Relaxed structures from a DFT study of an O vacancy near the interface of amorphous HfO2 on amorphous In2O3

They can include metastable forms and reference structures, such as a clean host or a free molecule. Learned potentials proposed many of the starting structures, and made any amorphous part.

A periodic cell (Hf40In52O157, charge +2), relaxed in r2SCAN:
249
Lattice="11 0 0 0 11 0 0 0 26.2338" pbc="T T T"
O 10.874 9.506 0.009
Hf 7.68 8.065 0.211
O 9.554 7.173 0.298
O 5.785 9.265 0.337
Hf 5.838 5.266 0.366
In 1.866 5.601 0.446
O 10.945 4.568 0.488
O 1.057 0.866 0.603
O 4.066 6.17 0.577
In 9.805 0.218 0.662
O 7.431 1.242 0.921
O 2.669 3.626 0.917
O 2.782 9.773 1.096
In 3.99 8.112 1.256
In 5.701 0.132 1.35
In 0.698 2.889 1.464
O 8.578 9.513 1.536
O 4.001 1.311 1.634
O 6.743 6.82 1.592
In 10.876 8.282 1.815
O 9.851 1.9 1.969
In 7.863 3.068 1.972
O 1.771 7.248 1.982
O 5.737 4.182 2.151
In 2.132 0.202 2.462
In 3.873 3.119 2.718
O 0.988 4.798 2.933
O 0.227 10.169 3.041
O 1.776 2.143 3.188
O 8.214 4.773 3.166
O 4.396 7.456 3.326
In 7.676 9.245 3.339
O 5.811 10.289 3.299
In 6.381 6.002 3.482
In 10.128 5.391 3.574
O 10.068 7.513 3.644
O 7.774 2.097 3.828
In 2.368 6.388 3.792
In 9.814 1.207 3.965
O 3.457 4.554 4.225
O 4.519 2.038 4.532
O 7.236 7.661 4.473
O 2.744 10.55 4.473
O 10.239 3.223 4.557
In 6.316 0.867 4.73
In 1.376 3.587 4.702
In 4.285 8.993 4.821
O 8.254 10.655 4.786
In 0.84 9.605 5.027
O 2.284 8.006 5.215
In 8.22 3.666 5.367
O 6.4 5.071 5.41
O 1.181 5.567 5.582
O 10.757 0.474 5.662
O 9.32 5.468 5.651
In 9.004 7.484 5.668
In 4.798 3.744 5.781
In 3.231 0.874 6.102
O 5.135 10.665 6.127
O 6.786 2.394 6.26
O 1.857 2.537 6.399
O 10.418 8.863 6.436
O 4.645 7.934 6.638
In 9.058 10.49 6.721
In 2.618 6.708 6.981
In 10.734 4.947 7.153
O 4.189 5.202 7.22
In 6.017 6.353 7.209
O 7.626 7.905 7.187
O 4.246 2.348 7.385
O 9.681 3.082 7.39
In 0.351 1.579 7.524
O 1.921 10.891 7.557
In 6.039 1.415 7.917
In 5.733 9.34 7.933
O 7.42 10.773 8.017
O 1.619 5.033 8.138
O 10.134 6.548 8.331
O 10.173 0.08 8.411
In 3.004 3.6 8.534
O 7.31 5.144 8.581
O 1.75 7.699 8.571
In 0.388 9.229 8.616
O 4.713 10.985 8.962
In 8.291 7.169 9.109
O 5.95 7.611 9.106
O 1.538 2.16 9.334
In 8.705 3.458 9.31
In 2.664 0.329 9.579
O 6.647 2.382 9.642
O 9.562 8.871 9.704
O 10.494 4.339 9.846
In 0.785 6.063 9.752
In 8.627 10.802 10.008
O 4.071 4.185 10.171
In 6.063 4.492 10.191
O 1.366 9.968 10.431
O 9.341 1.798 10.612
O 6.673 9.981 10.725
In 5.58 0.773 10.88
In 0.358 2.9 11.062
O 7.918 7.3 11.194
In 5.692 7.988 11.179
O 3.605 1.097 11.32
O 7.875 4.274 11.271
O 3.573 7.43 11.253
O 1.661 4.758 11.494
O 0.46 7.17 11.456
O 5.745 5.885 11.75
In 9.683 8.275 11.829
In 2.002 8.609 11.884
In 3.658 5.418 11.96
O 9.014 10.29 12.071
In 8.277 2.59 12.409
O 6.75 1.163 12.492
O 0.968 1.621 12.722
O 10.229 3.698 12.823
In 7.687 5.841 12.76
In 3.049 2.217 13.011
In 0.232 5.523 12.966
O 4.423 3.71 13.111
O 5.82 8.711 13.177
In 10.49 0.021 13.316
O 0.201 9.073 13.288
In 7.208 10.258 13.278
O 9.501 6.801 13.415
O 3.117 9.103 13.562
O 9.266 1.598 14.003
O 7.188 3.53 14.129
O 1.56 4.004 14.218
O 3.977 6.109 14.163
O 3.649 1.038 14.599
Hf 0.115 2.691 14.595
O 6.712 6.057 14.581
O 0.783 6.496 14.741
Hf 4.516 8.127 14.724
O 8.733 9.324 14.691
Hf 5.378 4.361 14.795
In 2.237 10.466 14.834
O 0.496 0.587 15.125
Hf 10.434 8.064 15.132
O 6.885 0.396 15.153
Hf 2.419 5.549 15.524
Hf 7.924 2.256 15.591
O 9.67 3.691 15.618
O 1.182 8.878 15.725
O 6.17 8.471 15.84
O 3.568 3.89 15.927
O 3.853 9.791 16.087
Hf 4.913 0.658 16.198
O 5.886 2.652 16.238
O 9.228 6.583 16.274
O 3.33 7.227 16.33
Hf 7.139 6.875 16.44
Hf 8.071 10.124 16.494
O 9.119 0.888 16.586
O 0.864 2.485 16.602
O 5.681 5.399 16.7
O 10.045 9.45 16.91
Hf 9.391 4.776 17.272
Hf 0.061 0.793 17.397
O 8.027 3.278 17.446
O 1.71 5.095 17.37
Hf 2.251 8.56 17.384
O 6.235 10.757 17.482
O 3.644 1.21 17.63
Hf 2.545 3.159 17.638
O 7.839 8.409 17.763
O 1.509 10.457 17.871
Hf 6.221 4.018 17.983
O 0.636 7.522 18.129
O 7.635 5.647 18.235
O 4.376 3.484 18.551
O 10.581 4.472 18.797
Hf 9.885 8.645 18.791
O 8.457 10.42 18.825
O 1.466 1.705 18.953
O 10.052 1.575 19.062
Hf 6.551 9.704 19.12
O 3.146 9.08 19.2
Hf 2.901 0.191 19.36
Hf 1.185 5.847 19.353
O 5.824 7.861 19.351
O 2.101 3.915 19.643
O 3.123 6.29 19.563
O 9.051 7.2 19.901
O 4.945 10.75 19.908
Hf 0.206 2.946 20.134
O 6.139 4.46 20.08
Hf 7.136 6.409 20.183
O 10.468 9.903 20.253
Hf 8.925 0.601 20.446
Hf 4.069 3.687 20.517
Hf 4.009 7.698 20.478
O 7.187 1.797 20.606
O 0.499 7.415 20.652
O 3.634 1.725 20.795
O 7.17 10.24 21.069
O 0.256 4.906 21.204
O 1.884 10.778 21.213
O 8.414 5.141 21.289
O 9.549 2.492 21.39
Hf 5.601 0.791 21.534
O 5.457 6.649 21.46
Hf 0.823 9.106 21.701
Hf 7.429 3.499 21.818
Hf 9.889 6.533 21.818
O 1.038 2.463 22.017
O 3.163 4.712 21.993
O 7.787 7.589 21.998
O 2.777 8.1 22.028
O 5.352 2.857 22.154
O 9.307 0.121 22.415
O 10.003 8.525 22.634
O 4.216 10.907 22.713
Hf 2.418 1.067 22.812
Hf 8.035 9.541 22.879
Hf 1.298 4.421 23.01
O 6.428 4.793 23.181
O 0.676 6.461 23.195
Hf 10.162 1.788 23.33
Hf 6.412 6.808 23.324
O 6.754 0.35 23.51
O 8.159 2.803 23.556
Hf 4.421 4.387 23.615
O 6.136 8.84 23.607
O 2.977 2.81 23.812
O 1.143 9.048 23.813
O 0.757 0.618 23.888
O 9.259 6.287 23.901
O 4.485 6.445 23.882
Hf 2.581 7.297 23.948
O 10.745 3.639 24.052
O 2.479 5.204 24.531
Hf 4.968 10.247 24.47
Hf 10.462 7.874 24.667
O 3.104 0.424 24.832
O 8.557 8.967 24.8
O 3.477 8.863 24.98
O 9.193 1.126 25.129
Hf 7.292 1.808 25.083
In 9.432 4.785 25.323
O 6.843 6.55 25.343
O 5.092 3.723 25.446
Hf 1.738 10.132 25.515
O 5.442 0.947 25.562
O 1.264 7.342 25.616
In 3.578 2.198 25.863
O 7.747 3.834 26.19

A periodic cell (Hf40In52O157, charge +2), relaxed in HSE06:
249
Lattice="11 0 0 0 11 0 0 0 26.2338" pbc="T T T"
O 10.889 9.489 0.017
Hf 7.689 8.069 0.227
O 9.558 7.2 0.342
O 5.766 9.27 0.343
Hf 5.832 5.274 0.359
In 1.88 5.57 0.427
O 10.966 4.534 0.465
O 1.041 0.854 0.617
O 4.067 6.182 0.569
In 9.837 0.202 0.681
O 7.391 1.281 0.923
O 2.662 3.608 0.92
O 2.783 9.757 1.1
In 5.691 0.141 1.339
In 3.989 8.104 1.28
In 0.689 2.871 1.472
O 8.536 9.56 1.526
O 3.994 1.313 1.629
O 6.725 6.819 1.581
In 10.923 8.238 1.811
O 9.842 1.872 2.004
In 7.826 3.085 1.958
O 1.797 7.188 1.978
O 5.721 4.196 2.141
In 2.127 0.183 2.463
In 3.866 3.12 2.709
O 0.938 4.761 2.95
O 0.288 10.073 3.003
O 1.762 2.123 3.18
O 8.188 4.783 3.174
O 4.409 7.491 3.346
In 7.663 9.332 3.339
O 5.817 10.348 3.289
In 6.349 6.07 3.473
In 10.106 5.386 3.59
O 10.139 7.478 3.653
O 7.721 2.136 3.81
In 2.331 6.364 3.803
In 9.751 1.273 4.013
O 3.419 4.556 4.203
O 7.3 7.699 4.414
O 4.497 2.079 4.531
O 2.724 10.537 4.495
O 10.189 3.246 4.615
In 6.279 0.909 4.729
In 1.348 3.557 4.691
O 8.245 10.719 4.785
In 4.25 8.999 4.861
In 0.818 9.579 4.992
O 2.273 7.973 5.222
In 8.113 3.748 5.273
O 6.331 5.131 5.383
O 10.756 0.468 5.636
O 1.165 5.532 5.591
O 9.28 5.47 5.658
In 9 7.486 5.654
In 4.748 3.784 5.772
In 3.225 0.881 6.109
O 5.114 10.713 6.108
O 6.766 2.456 6.239
O 1.842 2.51 6.372
O 10.398 8.868 6.401
O 4.667 7.997 6.664
In 9.079 10.507 6.704
In 2.568 6.691 6.986
In 10.716 4.919 7.125
O 4.159 5.249 7.204
In 5.988 6.383 7.236
O 7.63 7.87 7.181
O 4.238 2.395 7.38
In 0.373 1.572 7.547
O 9.769 3.061 7.499
O 1.931 10.917 7.59
In 6.043 1.454 7.889
O 7.426 10.806 7.95
In 5.766 9.373 7.969
O 1.591 5.009 8.154
O 10.111 6.481 8.333
O 10.186 0.06 8.405
In 3.003 3.615 8.559
O 7.296 5.143 8.595
O 1.701 7.682 8.553
In 0.417 9.26 8.64
O 4.724 0.025 8.926
In 8.298 7.157 9.094
O 5.952 7.62 9.102
O 1.562 2.168 9.362
In 8.736 3.45 9.352
In 2.693 0.347 9.588
O 6.663 2.374 9.626
In 0.741 6.052 9.747
O 9.593 8.856 9.701
O 10.468 4.362 9.977
In 8.65 10.781 10.008
O 4.094 4.2 10.162
In 6.081 4.475 10.194
O 1.427 9.961 10.429
O 9.352 1.771 10.63
O 6.696 9.962 10.574
In 5.634 0.741 10.842
In 0.384 2.908 11.096
O 7.941 7.285 11.174
In 5.715 7.97 11.17
O 3.672 1.072 11.309
O 7.862 4.232 11.302
O 3.602 7.425 11.277
O 1.682 4.76 11.517
O 0.483 7.168 11.451
O 5.763 5.875 11.74
In 9.701 8.256 11.822
In 2.021 8.591 11.878
In 3.675 5.41 11.954
O 9.014 10.254 12.081
In 8.285 2.553 12.425
O 6.788 1.092 12.463
O 1.012 1.62 12.723
In 7.706 5.834 12.735
O 10.244 3.679 12.851
In 3.107 2.155 12.993
In 0.246 5.508 12.969
O 4.404 3.701 13.112
O 5.824 8.737 13.142
In 10.504 0.011 13.308
O 0.198 9.071 13.286
In 7.236 10.236 13.33
O 9.517 6.783 13.393
O 3.108 9.11 13.555
O 9.283 1.569 14.006
O 7.171 3.45 14.133
O 3.998 6.098 14.166
O 1.539 4.022 14.256
O 3.666 1.016 14.606
Hf 0.129 2.679 14.598
O 6.763 5.992 14.565
O 0.801 6.505 14.726
Hf 4.503 8.121 14.71
O 8.735 9.295 14.714
Hf 5.391 4.337 14.79
In 2.246 10.456 14.845
O 0.515 0.574 15.113
Hf 10.451 8.05 15.126
O 6.903 0.377 15.171
Hf 2.428 5.535 15.52
Hf 7.94 2.237 15.608
O 9.668 3.654 15.636
O 1.184 8.879 15.733
O 6.162 8.421 15.805
O 3.584 3.884 15.93
O 3.86 9.78 16.084
Hf 4.926 0.639 16.21
O 5.898 2.628 16.258
O 9.242 6.555 16.274
O 3.325 7.232 16.309
Hf 7.154 6.852 16.419
Hf 8.093 10.108 16.515
O 9.14 0.867 16.599
O 0.878 2.464 16.605
O 5.703 5.377 16.679
O 10.053 9.423 16.929
Hf 9.393 4.754 17.278
Hf 0.079 0.781 17.405
O 1.726 5.082 17.368
Hf 2.255 8.55 17.387
O 8.029 3.262 17.458
O 6.245 10.723 17.482
O 3.655 1.192 17.635
Hf 2.556 3.148 17.636
O 7.832 8.389 17.754
O 1.52 10.442 17.885
Hf 6.224 4.004 17.978
O 0.646 7.508 18.136
O 7.634 5.631 18.23
O 4.383 3.47 18.557
O 10.593 4.453 18.793
Hf 9.893 8.621 18.806
O 8.464 10.39 18.836
O 1.482 1.694 18.953
O 10.073 1.546 19.074
Hf 6.558 9.682 19.126
O 3.167 9.069 19.194
Hf 2.912 0.177 19.367
Hf 1.191 5.829 19.351
O 5.832 7.847 19.372
O 2.111 3.902 19.64
O 3.12 6.292 19.561
O 9.038 7.187 19.911
O 4.961 10.734 19.919
Hf 0.219 2.927 20.137
O 6.147 4.438 20.08
Hf 7.138 6.386 20.193
O 10.471 9.882 20.265
Hf 8.939 0.576 20.457
Hf 4.078 3.662 20.518
Hf 4.011 7.686 20.482
O 7.203 1.777 20.632
O 0.481 7.4 20.648
O 3.646 1.703 20.802
O 7.183 10.222 21.075
O 0.261 4.883 21.2
O 1.892 10.754 21.22
O 8.417 5.122 21.297
O 9.571 2.453 21.398
Hf 5.617 0.769 21.543
O 5.457 6.631 21.461
Hf 0.823 9.084 21.71
Hf 7.428 3.485 21.832
Hf 9.893 6.515 21.828
O 1.056 2.446 22.015
O 3.171 4.687 21.99
O 7.791 7.556 22.023
O 2.769 8.087 22.025
O 5.36 2.842 22.154
O 9.314 0.093 22.425
O 10.005 8.496 22.646
O 4.226 10.905 22.725
Hf 2.433 1.055 22.81
Hf 8.037 9.518 22.887
Hf 1.307 4.401 22.999
O 6.426 4.782 23.187
O 0.698 6.442 23.174
Hf 10.169 1.756 23.337
Hf 6.391 6.8 23.332
O 6.765 0.327 23.522
O 8.172 2.782 23.564
Hf 4.419 4.371 23.616
O 6.134 8.832 23.602
O 2.987 2.796 23.815
O 1.133 9.022 23.825
O 0.772 0.596 23.882
O 9.304 6.256 23.933
O 4.474 6.428 23.88
Hf 2.569 7.281 23.948
O 10.759 3.608 24.041
O 2.482 5.184 24.522
Hf 4.965 10.23 24.481
Hf 10.461 7.86 24.684
O 3.107 0.423 24.844
O 8.559 8.942 24.804
O 3.46 8.864 24.964
Hf 7.302 1.783 25.088
O 9.203 1.106 25.153
In 9.454 4.729 25.308
O 6.843 6.56 25.344
O 5.084 3.723 25.451
Hf 1.741 10.126 25.513
O 5.441 0.94 25.552
O 1.256 7.3 25.616
In 3.589 2.194 25.864
O 7.763 3.838 26.187

A periodic cell (Hf80In104O315, charge +2), relaxed in HSE06:
499
Lattice="11 11 0 -11 11 0 0 0 26.2338" pbc="T T T"
O -0.116 9.48 0.011
O -0.123 20.501 0.038
Hf -3.279 8.1 0.243
Hf 7.671 8.083 0.23
O -5.247 9.343 0.292
Hf -5.133 16.281 0.34
O -1.471 18.131 0.264
O 0.002 4.547 0.419
Hf -5.32 5.423 0.38
O -1.441 7.227 0.372
O 5.779 9.327 0.376
O -0.006 15.53 0.438
In 1.899 5.593 0.463
In 1.834 16.619 0.498
O 3.949 17.346 0.512
O 4.091 6.182 0.569
In 9.766 11.174 0.644
O 1.002 11.845 0.597
O -9.873 11.875 0.558
In -1.151 11.212 0.665
O 7.698 11.815 0.754
O -3.663 12.364 0.936
O 2.713 3.604 0.96
O 2.685 14.634 1.026
O 2.729 9.71 1.101
O -8.218 9.78 1.082
In 4.03 8.125 1.281
In -6.92 8.221 1.3
In -5.308 11.183 1.342
In 0.729 2.867 1.379
In 5.68 11.262 1.436
O -2.5 9.621 1.52
In 0.716 13.891 1.48
O 6.722 6.809 1.573
O -4.335 7.004 1.621
O 3.755 12.261 1.635
O 8.653 9.293 1.674
O -7.03 12.332 1.664
In -0.07 8.233 1.828
O -1.097 1.901 1.903
O -1.188 12.937 1.919
In -0.228 19.271 1.865
O 1.799 7.215 1.959
In -3.077 14.09 1.993
O 1.607 18.197 2.021
In 7.916 13.805 2.065
O -5.191 15.204 2.147
O 5.592 15.58 2.18
In -8.868 11.176 2.455
In 2.082 11.165 2.467
O 6.095 12.964 2.634
In 4.201 14.06 2.721
In -6.973 14.163 2.676
O 1.053 4.798 2.899
O 0.959 15.719 2.942
O 0.251 10.042 3.018
O 0.249 21.158 3.037
O -2.723 4.648 3.066
O 1.44 1.999 3.247
O -2.713 15.786 3.186
O 4.373 7.462 3.328
O -6.752 7.607 3.32
In -3.381 9.306 3.329
O 5.677 10.199 3.328
O -5.207 10.359 3.266
O 1.235 12.907 3.325
In 7.56 9.274 3.386
In -4.397 5.94 3.459
In -4.558 16.986 3.467
In -0.837 5.307 3.566
O -0.87 7.406 3.633
In -0.803 16.406 3.73
In 2.395 6.427 3.778
In 2.383 17.386 3.765
O -0.822 18.515 3.79
In -0.705 1.414 3.928
In -0.927 12.415 3.949
O -3.125 13.098 3.867
O 8.255 12.982 4.101
O 3.498 4.54 4.178
O 3.433 15.503 4.181
O 7.271 7.601 4.437
O -3.695 7.651 4.399
O -8.309 10.55 4.504
O 2.706 10.561 4.502
O -6.455 13.07 4.499
In 6.337 11.975 4.6
O -0.564 3.395 4.701
In 1.536 3.64 4.67
In -4.646 11.886 4.735
O 4.356 13.046 4.662
O -0.744 14.349 4.748
In 1.488 14.558 4.674
In 4.284 9.051 4.798
In -6.795 9.023 4.859
O -2.891 10.582 4.878
In 0.83 9.597 5.013
O 7.935 10.475 4.992
In 0.776 20.518 4.989
O 2.291 8.026 5.207
In -2.82 14.701 5.339
O 2.247 18.977 5.254
O -4.592 5.08 5.411
O -4.626 16.07 5.396
In -2.678 3.584 5.492
O -1.715 5.475 5.639
O 1.282 5.591 5.583
In -1.975 7.493 5.613
O 1.17 16.536 5.562
O -0.243 0.445 5.67
O -0.294 11.462 5.656
O -1.763 16.51 5.726
In -2.029 18.534 5.682
In -6.189 14.74 5.793
In 4.791 14.77 5.809
O -5.899 10.715 6.119
In -7.774 11.866 6.115
In 3.218 11.886 6.138
O 5.111 10.74 6.175
O 6.693 13.447 6.214
O -4.232 13.428 6.263
O 1.869 2.511 6.361
O -0.586 8.864 6.411
O 1.817 13.524 6.417
O -0.617 19.897 6.472
O -6.33 7.99 6.635
O 4.652 7.959 6.602
In -1.95 10.49 6.7
In 9.037 10.567 6.693
In 2.627 6.74 6.965
In 2.569 17.691 6.981
In -0.233 4.957 7.054
O -3.352 7.873 7.149
In -0.276 15.918 7.092
O 4.181 5.225 7.203
In -4.978 6.382 7.165
In 6 6.372 7.211
O 7.59 7.87 7.2
O 4.17 16.263 7.196
O -1.326 3.108 7.401
O -6.757 13.371 7.391
In 0.379 1.579 7.519
In 0.339 12.58 7.548
O 4.217 13.393 7.453
O -1.27 14.084 7.524
O -9.065 10.921 7.603
O 1.903 10.911 7.612
In -5.258 9.371 7.913
In 5.734 9.371 7.875
In -4.956 12.435 7.916
In 6.008 12.401 7.861
O -3.585 10.787 8.015
O 1.594 5.01 8.134
O 7.425 10.796 8.069
O 1.578 16.016 8.149
O -0.888 6.467 8.319
O -0.91 17.46 8.348
O -0.84 11.068 8.401
O 10.17 11.111 8.395
In 3.006 3.621 8.54
O 1.705 7.682 8.541
O 1.685 18.69 8.545
O -3.703 5.156 8.59
In 0.423 9.272 8.617
In 2.975 14.614 8.572
O -3.721 16.161 8.617
In 0.396 20.28 8.6
O -6.271 11.004 8.963
O 4.723 10.988 8.99
In -2.702 7.171 9.068
O -5.023 7.657 9.083
O 5.918 7.68 9.1
In -2.715 18.176 9.095
O 1.55 2.175 9.34
In -2.288 3.477 9.328
O 1.53 13.168 9.378
In -2.267 14.494 9.373
In -8.314 11.352 9.592
In 2.687 11.356 9.602
O -4.363 13.386 9.647
O 6.64 13.391 9.588
In 0.732 6.051 9.721
O -1.408 8.861 9.687
In 0.721 17.068 9.732
O -1.419 19.878 9.691
O -0.526 4.335 9.928
In -2.357 10.791 10.004
In 8.629 10.803 10.001
O -0.538 15.383 10.033
O 4.074 4.205 10.162
O 4.076 15.231 10.162
In -4.939 15.482 10.202
In 6.065 15.488 10.171
O -9.591 9.967 10.418
O 1.416 9.963 10.429
O -1.67 1.8 10.616
O -1.666 12.795 10.636
O -4.302 9.991 10.724
O 6.687 10 10.808
In 5.614 11.805 10.849
In -5.386 11.774 10.868
In 0.37 2.9 11.08
In 0.373 13.896 11.106
O -3.06 7.297 11.159
In -5.291 7.992 11.152
In 5.678 8.005 11.164
O -3.067 18.315 11.171
O -3.15 4.258 11.293
O -7.399 7.442 11.259
O 3.576 7.427 11.278
O -7.355 12.1 11.318
O 3.645 12.132 11.319
O -3.155 15.255 11.321
O 0.469 7.16 11.435
O 0.481 18.175 11.447
O 1.669 4.756 11.513
O 1.686 15.758 11.536
O -5.245 5.897 11.72
O 5.745 5.902 11.729
In -1.302 8.264 11.805
In -1.296 19.277 11.807
In 2.001 8.595 11.877
In 2.019 19.602 11.862
In 3.661 5.417 11.953
In 3.673 16.428 11.951
O -1.966 10.271 12.066
O 9.039 10.284 12.065
In -2.717 13.575 12.437
In 8.288 13.587 12.42
O -4.232 12.139 12.491
O 6.761 12.174 12.48
O 0.994 1.622 12.719
In -3.317 5.862 12.726
O 0.989 12.611 12.74
In -3.316 16.879 12.727
O -0.759 3.689 12.845
O -0.758 14.684 12.873
In 0.237 5.516 12.955
In -7.92 13.184 13.01
In 3.076 13.204 13.016
In 0.237 16.514 12.95
O -6.59 14.708 13.108
O 4.419 14.715 13.115
O -5.174 8.714 13.154
O 5.816 8.699 13.174
In 7.199 10.253 13.225
O 0.198 9.063 13.281
In -3.78 10.244 13.267
In -0.516 10.998 13.341
In 10.495 11.011 13.322
O 0.202 20.072 13.285
O -1.495 6.791 13.386
O -1.487 17.797 13.381
O -7.891 9.102 13.548
O 3.102 9.112 13.55
O -1.723 12.573 14.017
O 9.281 12.583 14.002
O 1.553 4.004 14.242
O 3.988 6.099 14.168
O -3.827 14.452 14.158
O 7.184 14.477 14.152
O 1.569 14.988 14.249
O 3.983 17.104 14.16
Hf 0.124 2.68 14.594
O -4.267 6.012 14.562
O -7.344 12.017 14.602
O 3.652 12.027 14.606
Hf 0.128 13.678 14.601
O -4.247 16.994 14.565
O 0.789 6.489 14.726
Hf -6.486 8.118 14.703
Hf 4.498 8.12 14.711
O -2.259 9.315 14.678
O 8.728 9.293 14.682
O 0.786 17.478 14.726
In -8.754 10.444 14.838
In 2.241 10.46 14.835
Hf -5.608 15.334 14.791
Hf 5.394 15.339 14.793
O 0.516 0.571 15.112
Hf -0.562 8.046 15.12
O 6.892 11.366 15.144
O 0.509 11.575 15.132
Hf -0.559 19.047 15.113
O -4.101 11.367 15.16
Hf 2.424 5.53 15.518
Hf 2.426 16.532 15.517
O -1.329 3.648 15.64
Hf -3.063 13.222 15.616
Hf 7.931 13.224 15.599
O 1.177 8.879 15.724
O -1.329 14.644 15.65
O 1.186 19.862 15.725
O -4.824 8.427 15.81
O 6.147 8.412 15.827
O 3.586 3.881 15.926
O 3.589 14.889 15.939
O -7.134 9.773 16.071
O 3.848 9.781 16.081
Hf -6.07 11.632 16.2
Hf 4.919 11.642 16.201
O -1.78 6.539 16.264
O 3.31 7.225 16.316
O -5.103 13.617 16.265
O 5.892 13.619 16.255
O -1.765 17.548 16.268
O 3.33 18.223 16.313
Hf -3.855 6.845 16.431
Hf -3.852 17.846 16.423
Hf -2.918 10.085 16.494
Hf 8.08 10.094 16.478
O 0.882 2.46 16.598
O -1.861 11.842 16.603
O 9.134 11.851 16.582
O 0.885 13.475 16.612
O -5.296 5.368 16.689
O -5.299 16.367 16.681
O -0.978 9.352 16.904
O -0.957 20.41 16.907
Hf -1.616 4.746 17.278
Hf -1.609 15.752 17.283
Hf 0.079 0.775 17.393
O 1.726 5.073 17.364
Hf 2.243 8.554 17.38
Hf 0.08 11.804 17.413
O 1.733 16.086 17.373
Hf 2.254 19.541 17.384
O -2.977 3.25 17.456
O -4.751 10.72 17.479
O 6.242 10.728 17.472
O -2.97 14.254 17.467
Hf 2.559 3.143 17.633
O -7.34 12.185 17.626
O 3.646 12.186 17.634
Hf 2.562 14.157 17.647
O 7.829 8.389 17.746
O -3.186 8.379 17.764
O -9.477 10.437 17.871
O 1.487 10.441 17.896
Hf -4.774 14.997 17.981
Hf 6.226 14.997 17.99
O 0.644 7.502 18.134
O 0.646 18.508 18.139
O -3.366 5.622 18.242
O -3.368 16.629 18.23
O -6.614 14.46 18.555
O 4.388 14.458 18.57
O -0.406 4.454 18.786
Hf -1.111 8.616 18.812
O -2.52 10.379 18.834
O 8.46 10.387 18.83
O -0.403 15.456 18.794
Hf -1.113 19.626 18.796
O 1.491 1.689 18.942
O 1.484 12.702 18.961
O -0.923 1.543 19.051
Hf -4.433 9.678 19.124
Hf 6.556 9.687 19.117
O -0.926 12.556 19.081
O -7.824 9.062 19.186
O 3.156 9.076 19.186
Hf 1.19 5.829 19.352
O -5.164 7.847 19.394
O 5.828 7.852 19.359
Hf -8.078 11.168 19.359
Hf 2.903 11.18 19.373
Hf 1.193 16.834 19.361
O 2.118 3.903 19.633
O 3.116 6.3 19.554
O 2.116 14.909 19.647
O 3.123 17.294 19.578
O -1.966 7.187 19.92
O -6.028 10.731 19.915
O 4.951 10.73 19.918
O -1.966 18.196 19.903
Hf 0.226 2.924 20.123
O -4.861 15.443 20.079
O 6.137 15.447 20.087
Hf -3.865 6.383 20.214
Hf 0.224 13.935 20.155
Hf -3.866 17.396 20.192
O -0.523 20.886 20.247
O -0.526 9.882 20.272
Hf 8.932 11.583 20.442
Hf -6.988 7.69 20.502
Hf 4.007 7.695 20.475
Hf -2.051 11.572 20.463
Hf -6.917 14.656 20.518
Hf 4.081 14.668 20.537
O 0.477 7.4 20.647
O -3.787 12.78 20.625
O 7.196 12.782 20.642
O 0.483 18.405 20.652
O -7.348 12.698 20.795
O 3.654 12.701 20.803
O -3.803 10.22 21.07
O 7.166 10.231 21.075
O 0.267 4.885 21.192
O -9.096 10.746 21.196
O 1.9 10.756 21.235
O 0.26 15.889 21.198
O -2.586 5.116 21.314
O -2.588 16.129 21.286
O -1.416 2.452 21.36
O -1.422 13.453 21.407
O -5.541 6.633 21.485
O 5.452 6.646 21.454
Hf -5.363 11.761 21.547
Hf 5.602 11.767 21.543
Hf 0.826 9.081 21.719
Hf 0.822 20.09 21.714
Hf -1.104 6.507 21.844
Hf -3.575 14.491 21.828
Hf -1.111 17.521 21.828
Hf 7.425 14.479 21.861
O 1.081 2.452 21.988
O 3.186 4.69 21.984
O -3.201 7.542 22.043
O 2.77 8.089 22.019
O 1.072 13.459 22.023
O 3.171 15.685 22.008
O -3.227 18.579 22.007
O 2.764 19.084 22.036
O -5.636 13.837 22.152
O 5.356 13.844 22.163
O -1.683 11.093 22.431
O 9.309 11.092 22.393
O -1.006 19.507 22.635
O -0.99 8.482 22.655
O -6.765 10.887 22.698
O 4.243 10.93 22.766
Hf -8.532 12.054 22.78
Hf 2.433 12.059 22.838
Hf -2.96 9.519 22.897
Hf 8.03 9.532 22.893
Hf 1.321 4.409 22.998
Hf 1.296 15.414 23.02
O -4.573 4.772 23.219
O 0.707 6.445 23.169
O -4.581 15.795 23.176
O 0.682 17.445 23.174
Hf -0.78 1.748 23.289
Hf 6.388 6.819 23.326
Hf -4.597 6.793 23.362
Hf -0.849 12.769 23.359
O -4.249 11.331 23.514
O -4.86 8.828 23.604
O 6.128 8.843 23.638
O 6.773 11.309 23.563
O -2.849 13.781 23.552
O 8.206 13.767 23.553
Hf -6.581 15.378 23.622
Hf 4.41 15.374 23.648
O 1.142 9.027 23.826
O -10.187 11.569 23.819
O -8.015 13.803 23.812
O 2.987 13.795 23.847
O 1.118 20.02 23.822
O 4.478 6.435 23.877
O 0.768 11.616 23.894
O -1.723 17.273 23.893
O 4.486 17.429 23.913
O -0.215 3.597 24.018
O -1.68 6.215 23.97
Hf 2.583 7.297 23.957
O -0.273 14.63 24.034
Hf 2.564 18.284 23.978
O 2.496 5.189 24.525
Hf -6.027 10.239 24.481
O 2.468 16.192 24.53
Hf 4.996 10.282 24.551
Hf -0.53 7.841 24.699
Hf -0.548 18.867 24.678
O -2.427 8.944 24.794
O 8.562 8.978 24.819
O -7.877 11.424 24.813
O -7.546 8.888 24.941
O 3.124 11.43 24.879
O 3.488 8.876 24.962
O 9.356 12.105 25.051
Hf 7.416 12.714 25.118
Hf -3.725 12.843 25.11
O -1.838 12.117 25.156
In -1.577 4.622 25.305
In -1.54 15.811 25.343
O -4.154 17.569 25.333
O -4.138 6.568 25.379
O -5.899 14.713 25.45
Hf -9.267 10.145 25.503
Hf 1.746 10.12 25.535
O -5.572 11.969 25.547
O 4.995 14.844 25.534
O 1.271 7.304 25.609
O 5.469 12.047 25.643
O 1.239 18.312 25.603
In -7.431 13.184 25.856
In 3.549 13.226 25.91
O -3.168 3.576 26.23
O -3.228 14.874 26.19
